Relaxed surfaces of HfTa2W2B4C3 (P-6m2)

Miller indices refer to the conventional cell with roughly a = 3.0 Å, c = 15.3 Å. A slab's termination, or an adsorbate's site, needn't be the most stable one. Unless it was free, the lattice is the bulk crystal's, which may come from another functional.

A (10-12) slab (20 B, 15 C, 5 Hf, 10 Ta and 10 W atoms), relaxed in PBEsol with the first 24 atoms held:
60
Lattice="3.0057 0 0 0 16.181 0 0 0 27.9277" pbc="T T F"
B 1.503 12.562 11.58
W 1.503 7.74 11.774
C 0 6.136 12.145
Ta 0 1.578 12.429
B 0 12.263 12.394
Ta 1.503 10.415 12.683
B 1.503 15.891 12.711
C 0 8.752 13.034
W 0 4.253 13.338
B 0 15.633 13.539
C 1.503 2.684 13.721
Hf 1.503 13.669 13.788
B 0 11.725 14.044
W 0 6.903 14.238
C 1.503 5.299 14.61
Ta 1.503 0.741 14.894
B 1.503 11.425 14.859
Ta 0 9.578 15.147
B 0 15.054 15.175
C 1.503 7.914 15.499
W 1.503 3.416 15.803
B 1.503 14.795 16.004
C 0 1.846 16.186
Hf 0 12.831 16.253
Ta 0 3.255 7.584
B 1.503 1.529 7.711
B 0 1.125 8.396
W 0 5.859 8.623
Hf 1.503 15.378 8.751
C 1.503 4.357 8.867
B 0 13.508 9.056
W 0 8.506 9.496
B 1.503 13.067 9.706
C 1.503 6.938 9.768
Ta 1.503 2.407 9.953
B 0 0.54 10.156
Ta 0 11.319 10.246
C 1.503 9.602 10.551
W 1.503 5.062 10.935
B 1.503 0.262 11.004
C 0 3.495 11.279
Hf 0 14.516 11.289
B 1.503 10.904 16.563
W 1.503 6.087 16.663
C 0 4.495 16.991
B 0 10.602 17.408
Ta 0 16.053 17.45
Ta 1.503 8.767 17.608
B 1.503 14.18 17.811
C 0 7.119 17.943
W 0 2.601 18.176
C 1.503 1.081 18.338
B 0 13.779 18.512
Hf 1.503 11.947 18.809
W 0 5.227 19.047
C 1.503 3.75 19.153
B 0 10.041 19.171
B 1.503 9.56 19.843
Ta 0 7.808 20.043
C 1.503 6.333 20.128

A (10-13) slab (20 B, 15 C, 5 Hf, 10 Ta and 10 W atoms), relaxed in PBEsol with the first 21 atoms held:
60
Lattice="3.0057 0 0 1.5028 17.196 0 0 0 25.9031" pbc="T T F"
W 1.503 4.396 11.102
C 3.006 2.788 11.256
Ta 3.006 10.589 11.337
B 1.503 12.459 11.316
C 1.503 8.892 11.446
Ta 3.006 0.697 12.138
B 3.006 16.004 12.149
W 1.503 6.89 12.373
C 3.006 5.249 12.511
B 1.503 11.69 12.872
Hf 3.006 13.65 12.897
B 1.503 15.629 12.932
W 3.006 3.214 13.421
C 1.503 1.606 13.575
B 3.006 11.276 13.635
Ta 1.503 9.407 13.656
C 3.006 7.71 13.765
B 1.503 14.822 14.468
Ta 3.006 16.711 14.457
W 3.006 5.708 14.692
C 1.503 4.067 14.83
B 1.503 1.301 7.454
Ta 3.006 3.022 7.555
W 1.503 8.971 7.967
B 3.006 0.812 8.079
C 3.006 7.529 8.086
B 1.503 14.144 8.18
Hf 3.006 16.045 8.159
B 3.006 13.61 8.757
C 1.503 3.999 8.911
W 3.006 5.553 8.89
C 3.006 10.035 9.121
Ta 1.503 11.777 9.057
B 1.503 17.191 9.736
Ta 1.503 1.884 9.795
W 3.006 8.045 10.144
C 1.503 6.38 10.259
B 3.006 12.88 10.515
Hf 1.503 14.843 10.538
B 3.006 16.797 10.536
Hf 1.503 12.452 15.24
B 3.006 10.511 15.25
B 3.006 14.427 15.292
W 1.503 2.077 15.66
C 3.006 0.452 15.821
Ta 3.006 8.24 15.977
B 1.503 10.092 16.046
C 1.503 6.546 16.089
Ta 1.503 15.509 16.854
C 3.006 2.886 17.043
W 1.503 4.518 16.972
B 3.006 13.621 16.983
Hf 3.006 11.236 17.623
B 1.503 13.119 17.612
B 1.503 9.293 17.711
W 3.006 0.923 17.819
C 3.006 16.751 17.909
C 3.006 5.468 18.108
Ta 1.503 6.965 18.253
B 3.006 8.717 18.305

A (0001) slab (4 B, 3 C, 1 Hf, 2 Ta and 2 W atoms), relaxed in PBEsol with the first 4 atoms held:
12
Lattice="3.0057 0 0 -1.5028 2.603 0 0 0 28.5627" pbc="T T F"
W 0 0 12.003
C 0 1.735 13.402
W 0 0 14.802
C 0 1.735 16.165
B 0 1.735 7.537
B 1.503 0.868 7.583
Ta 0 0 9.162
C 0 1.735 10.66
Ta 0 0 17.633
B 1.503 0.868 19.304
B 0 1.735 19.313
Hf 0 0 21.023

A (20-25) slab (36 B, 27 C, 9 Hf, 18 Ta and 18 W atoms), relaxed in PBEsol with the first 40 atoms held:
108
Lattice="3.0057 0 0 1.5028 33.2908 0 0 0 26.9154" pbc="T T F"
C 3.006 3.151 11.266
B 1.503 28.939 11.85
B 1.503 16.078 12.043
Ta 3.006 27.075 12.001
W 1.503 7.321 12.094
Hf 3.006 14.101 12.146
W 1.503 20.882 12.198
C 1.503 25.39 12.228
Ta 3.006 1.127 12.292
C 3.006 5.694 12.346
B 1.503 12.144 12.258
B 3.006 32.534 12.434
C 3.006 19.288 12.464
B 3.006 11.785 13.048
Ta 1.503 9.921 13.199
B 1.503 32.215 13.241
W 1.503 23.458 13.292
Hf 3.006 30.238 13.344
W 3.006 3.727 13.396
C 3.006 8.236 13.426
Ta 3.006 17.264 13.49
C 3.006 21.83 13.544
B 1.503 28.281 13.456
B 1.503 15.38 13.632
C 1.503 2.134 13.662
B 3.006 27.922 14.246
B 3.006 15.061 14.439
Ta 1.503 26.058 14.397
W 3.006 6.303 14.49
Hf 1.503 13.084 14.542
W 3.006 19.864 14.594
C 3.006 24.373 14.624
Ta 1.503 0.11 14.687
C 1.503 4.676 14.742
B 3.006 11.126 14.653
B 1.503 31.517 14.83
C 1.503 18.27 14.86
B 1.503 10.768 15.444
Ta 3.006 8.904 15.595
B 3.006 31.197 15.637
B 1.503 1.422 7.581
Ta 3.006 3.153 7.581
B 3.006 0.969 8.235
Hf 3.006 32.303 8.447
B 1.503 30.406 8.604
W 3.006 5.687 8.807
B 1.503 17.54 8.793
Ta 3.006 19.264 8.76
W 1.503 25.228 8.751
C 1.503 4.167 8.932
C 3.006 23.799 8.97
B 3.006 29.914 9.217
B 3.006 17.099 9.455
Ta 1.503 28.106 9.643
Hf 1.503 15.165 9.683
B 3.006 13.281 9.832
C 3.006 26.371 9.828
B 3.006 0.258 9.947
Ta 1.503 2.141 9.882
W 3.006 8.258 9.878
W 3.006 21.882 9.911
C 1.503 6.675 10.034
C 1.503 20.332 10.046
B 1.503 12.794 10.448
Ta 3.006 11.002 10.839
B 3.006 33.21 10.771
Hf 1.503 31.263 10.908
C 1.503 9.271 11.021
W 3.006 24.456 10.987
B 3.006 29.306 11.022
W 1.503 4.721 11.052
Ta 1.503 18.285 11.075
B 3.006 16.399 11.183
C 1.503 22.803 11.217
W 3.006 22.466 15.65
W 1.503 2.749 15.709
C 1.503 7.228 15.821
Hf 1.503 29.213 15.76
C 1.503 20.855 15.857
B 3.006 27.277 15.91
C 3.006 1.14 15.983
Ta 1.503 16.208 15.977
B 3.006 14.314 16.198
B 1.503 26.916 16.733
W 1.503 5.275 16.85
Ta 3.006 25.07 16.791
B 1.503 13.851 16.856
C 3.006 17.352 16.948
W 1.503 18.879 16.9
C 3.006 3.651 17.033
Hf 3.006 11.996 16.988
C 1.503 23.403 17.002
B 1.503 10.082 17.208
Ta 1.503 32.369 17.153
B 3.006 30.501 17.411
W 3.006 1.746 17.943
C 3.006 6.305 17.916
B 3.006 9.561 17.858
Ta 1.503 7.808 17.953
C 3.006 19.953 17.96
W 1.503 21.435 17.962
C 1.503 0.388 18.124
B 1.503 30.044 18.072
Hf 3.006 28.167 18.225
B 1.503 26.235 18.456
C 3.006 22.46 19.12
Ta 1.503 23.939 19.146
B 3.006 25.704 19.084

A (10-11) slab (20 B, 15 C, 5 Hf, 10 Ta and 10 W atoms), relaxed in PBEsol with the first 21 atoms held:
60
Lattice="3.0057 0 0 1.5028 15.5402 0 0 0 27.3051" pbc="T T F"
B 3.006 0.592 11.514
Ta 3.006 10.845 11.496
C 1.503 6.535 11.644
C 1.503 9.258 12.106
Hf 3.006 14.232 12.071
Ta 1.503 2.079 12.647
B 1.503 12.354 12.632
W 1.503 4.865 13.12
B 3.006 0.28 13.221
B 3.006 12.187 13.484
W 1.503 7.624 13.589
C 3.006 3.376 13.747
B 1.503 0.156 14.08
Ta 1.503 10.409 14.062
C 3.006 6.099 14.21
Hf 1.503 13.796 14.638
C 3.006 8.822 14.673
Ta 3.006 1.643 15.213
B 3.006 11.918 15.199
W 3.006 4.429 15.686
B 3.006 15.384 15.788
Ta 1.503 2.988 7.608
B 1.503 13.091 7.632
B 3.006 1.296 8.014
W 1.503 5.702 8.228
B 3.006 13.004 8.179
C 3.006 4.256 8.707
W 1.503 8.436 8.676
B 1.503 1.04 8.78
Ta 1.503 11.243 8.96
C 3.006 6.947 9.198
Hf 1.503 14.721 9.333
C 3.006 9.661 9.594
B 3.006 12.802 9.986
Ta 3.006 2.511 10.083
B 1.503 0.707 10.608
W 3.006 5.279 10.63
B 1.503 12.639 10.853
W 3.006 8.055 11.084
C 1.503 3.793 11.217
W 3.006 7.212 16.112
B 1.503 11.761 16.077
C 1.503 2.941 16.267
Ta 3.006 10.021 16.647
C 1.503 5.696 16.693
B 1.503 15.236 16.693
C 1.503 8.434 17.205
Hf 3.006 13.333 17.248
Ta 1.503 1.189 17.881
B 1.503 11.5 17.861
W 1.503 4.007 18.141
C 3.006 2.54 18.541
W 1.503 6.746 18.609
B 1.503 14.934 18.551
B 3.006 11.317 18.738
C 3.006 5.313 18.938
Ta 1.503 9.463 19.19
B 3.006 14.669 19.307
C 3.006 8.058 19.496
Hf 1.503 12.927 19.857

A (10-15) slab (24 B, 18 C, 6 Hf, 12 Ta and 12 W atoms), relaxed in PBEsol with the first 24 atoms held:
72
Lattice="3.0057 0 0 1.5028 20.1025 0 0 0 25.9359" pbc="T T F"
C 1.503 4.011 11.468
B 3.006 8.089 11.517
C 3.006 0.221 11.663
Ta 3.006 5.687 11.753
B 1.503 12.454 11.809
W 1.503 1.849 11.908
C 3.006 16.533 11.859
Hf 1.503 9.991 11.994
W 1.503 18.133 12.08
B 1.503 7.511 12.164
Ta 3.006 14.295 12.234
B 3.006 11.909 12.484
C 3.006 2.326 13.451
B 1.503 6.404 13.501
C 3.006 18.638 13.647
Ta 1.503 4.002 13.737
B 3.006 10.769 13.793
C 1.503 14.848 13.842
W 3.006 0.164 13.892
Hf 3.006 8.306 13.978
B 3.006 5.826 14.148
W 3.006 16.448 14.063
Ta 1.503 12.61 14.218
B 1.503 10.224 14.468
B 3.006 11.563 7.501
C 1.503 7.353 7.617
Ta 3.006 8.895 7.82
B 1.503 16.046 7.82
C 3.006 3.573 7.851
Hf 1.503 13.425 7.917
W 1.503 5.054 8.049
B 1.503 10.917 7.971
C 3.006 19.998 7.988
W 3.006 1.301 8.215
Ta 3.006 17.771 8.245
B 3.006 15.405 8.297
C 3.006 5.618 9.531
B 1.503 9.788 9.455
C 1.503 1.848 9.749
B 3.006 14.183 9.71
Ta 1.503 7.348 9.769
C 1.503 18.207 9.889
W 3.006 3.485 9.967
Hf 3.006 11.684 9.959
B 3.006 9.197 10.129
W 3.006 19.805 10.136
Ta 1.503 15.992 10.204
B 1.503 13.609 10.41
C 1.503 0.639 15.477
B 3.006 4.707 15.555
C 1.503 16.969 15.597
Ta 3.006 2.324 15.736
B 1.503 9.071 15.791
C 3.006 13.205 15.797
W 3.006 18.594 15.827
Hf 1.503 6.596 15.992
W 1.503 14.815 15.991
B 1.503 4.106 16.229
Ta 3.006 10.941 16.252
B 3.006 8.488 16.477
C 1.503 19.016 17.366
C 3.006 15.398 17.514
Ta 1.503 0.541 17.666
B 1.503 2.929 17.664
C 1.503 11.709 17.747
W 1.503 16.944 17.682
W 3.006 13.202 17.848
Hf 3.006 4.865 18.023
B 3.006 7.384 18.045
B 3.006 2.212 18.098
Ta 1.503 9.188 18.071
B 1.503 6.744 18.473

A (20-23) slab (36 B, 27 C, 9 Hf, 18 Ta and 18 W atoms), relaxed in PBEsol with the first 43 atoms held:
108
Lattice="3.0057 0 0 1.5028 31.6207 0 0 0 27.6556" pbc="T T F"
B 3.006 12.693 11.677
B 1.503 16.335 11.71
Hf 1.503 30.335 11.696
C 3.006 6.566 11.906
W 3.006 20.913 11.981
Ta 1.503 10.874 12.109
B 3.006 28.417 12.103
Ta 3.006 2.044 12.545
C 1.503 19.378 12.485
C 3.006 9.243 12.589
B 3.006 16.142 12.556
W 3.006 23.625 12.672
B 1.503 28.182 12.938
B 1.503 0.204 12.971
Hf 1.503 14.203 12.957
W 3.006 4.781 13.242
C 1.503 22.055 13.168
B 3.006 12.285 13.364
Ta 3.006 26.363 13.37
C 1.503 3.246 13.747
B 3.006 0.01 13.817
Ta 1.503 17.533 13.806
C 1.503 24.732 13.85
W 3.006 7.493 13.934
B 1.503 12.05 14.2
B 3.006 15.693 14.232
Hf 3.006 29.692 14.219
C 1.503 5.923 14.429
W 1.503 20.27 14.504
Ta 3.006 10.231 14.631
B 1.503 27.774 14.625
C 3.006 18.735 15.008
Ta 1.503 1.401 15.067
C 1.503 8.6 15.111
B 1.503 15.499 15.078
W 1.503 22.982 15.195
Hf 3.006 13.56 15.48
B 3.006 27.539 15.461
B 1.503 31.181 15.493
C 3.006 21.412 15.69
W 1.503 4.139 15.765
B 1.503 11.643 15.886
Ta 1.503 25.72 15.892
Ta 3.006 3.339 7.591
B 1.503 1.626 7.852
W 3.006 6.028 8.436
B 3.006 1.277 8.567
C 1.503 4.541 8.781
Ta 1.503 18.814 8.853
W 3.006 8.707 9.111
B 1.503 13.231 9.142
B 3.006 17.122 9.147
Hf 3.006 31.005 9.078
C 1.503 7.182 9.51
B 1.503 29.17 9.528
Ta 3.006 11.594 9.635
W 1.503 21.518 9.635
B 1.503 16.785 9.881
Ta 1.503 2.677 10.015
C 3.006 20.03 10.006
C 1.503 9.891 10.068
Hf 3.006 14.817 10.216
B 3.006 28.78 10.205
W 1.503 24.223 10.336
B 3.006 0.828 10.369
C 3.006 22.686 10.707
W 1.503 5.4 10.792
B 1.503 12.962 10.848
Ta 1.503 27.077 10.871
B 1.503 0.618 11.233
C 3.006 3.865 11.252
Ta 3.006 18.177 11.287
C 3.006 25.389 11.309
W 1.503 8.134 11.464
C 3.006 2.604 16.223
C 3.006 24.115 16.348
W 1.503 6.866 16.414
Ta 3.006 16.858 16.42
B 3.006 30.948 16.382
B 3.006 11.421 16.783
Hf 1.503 29.02 16.769
C 3.006 5.306 16.865
B 1.503 15.023 16.929
W 3.006 19.639 16.956
Ta 1.503 9.609 17.143
C 1.503 18.132 17.215
B 3.006 27.126 17.185
C 3.006 7.991 17.609
W 3.006 22.342 17.632
Ta 3.006 0.708 17.691
B 3.006 14.676 17.658
C 1.503 20.85 17.873
B 1.503 26.873 18.025
Hf 1.503 12.866 18.082
W 3.006 3.498 18.177
B 3.006 30.473 18.219
C 1.503 1.997 18.456
Ta 3.006 25.046 18.529
B 3.006 11 18.589
C 1.503 23.544 18.563
W 3.006 6.186 18.858
B 1.503 30.131 18.941
C 1.503 4.716 19.068
B 1.503 10.573 19.304
Hf 3.006 28.27 19.404
Ta 3.006 8.843 19.643
B 1.503 26.494 19.724
C 1.503 7.375 19.846

A (11-20) slab (28 B, 21 C, 7 Hf, 14 Ta and 14 W atoms), relaxed in PBEsol:
84
Lattice="5.206 0 0 0 15.3206 0 0 0 24.017" pbc="T T F"
Hf 2.609 0 7.282
B 0.886 1.834 7.39
B 4.359 1.785 7.387
B 0.886 13.487 7.39
B 4.359 13.536 7.387
Ta 2.652 3.358 7.531
Ta 2.652 11.963 7.531
C 4.168 4.893 7.757
W 2.723 6.253 7.772
W 2.723 9.068 7.772
C 4.168 10.427 7.757
C 4.174 7.66 7.873
Hf 0.008 0 8.814
B 1.74 1.692 8.921
B 3.476 1.717 8.91
Ta 5.201 3.386 8.931
Ta 5.201 11.935 8.931
B 1.74 13.628 8.921
B 3.476 13.604 8.91
C 1.729 4.826 9.016
C 1.729 10.494 9.016
W 0 6.238 9.086
C 1.711 7.66 9.118
W 0 9.082 9.086
Hf 2.608 0 10.451
B 0.876 1.736 10.463
B 4.339 1.719 10.462
Ta 2.61 3.374 10.491
C 4.348 4.858 10.536
C 4.348 10.463 10.536
Ta 2.61 11.947 10.491
B 0.876 13.585 10.463
B 4.339 13.602 10.462
W 2.61 6.233 10.552
C 4.336 7.66 10.566
W 2.61 9.088 10.552
Hf 0 0 12.008
B 1.734 1.717 12.008
B 3.474 1.733 12.008
Ta 0.005 3.38 12.008
C 1.744 4.85 12.008
W 0.02 6.236 12.008
C 1.734 7.66 12.008
W 0.02 9.084 12.008
C 1.744 10.471 12.008
Ta 0.005 11.941 12.008
B 1.734 13.604 12.008
B 3.474 13.588 12.008
Ta 2.61 3.374 13.526
C 4.348 4.858 13.481
W 2.61 6.233 13.465
C 4.336 7.66 13.451
W 2.61 9.088 13.465
C 4.348 10.463 13.481
Ta 2.61 11.947 13.526
Hf 2.608 0 13.566
B 0.876 1.736 13.554
B 4.339 1.719 13.555
B 0.876 13.585 13.554
B 4.339 13.602 13.555
W 0 6.238 14.931
C 1.711 7.66 14.899
W 0 9.082 14.931
C 1.729 4.826 15.001
C 1.729 10.494 15.001
B 1.74 1.692 15.096
B 3.476 1.717 15.107
Ta 5.201 3.386 15.086
Ta 5.201 11.935 15.086
B 1.74 13.628 15.096
B 3.476 13.604 15.107
Hf 0.008 0 15.203
C 4.174 7.66 16.144
W 2.723 6.253 16.245
W 2.723 9.068 16.245
C 4.168 4.893 16.26
C 4.168 10.427 16.26
Ta 2.652 3.358 16.486
Ta 2.652 11.963 16.486
B 0.886 1.834 16.627
B 4.359 1.785 16.63
B 0.886 13.487 16.627
B 4.359 13.536 16.63
Hf 2.609 0 16.735
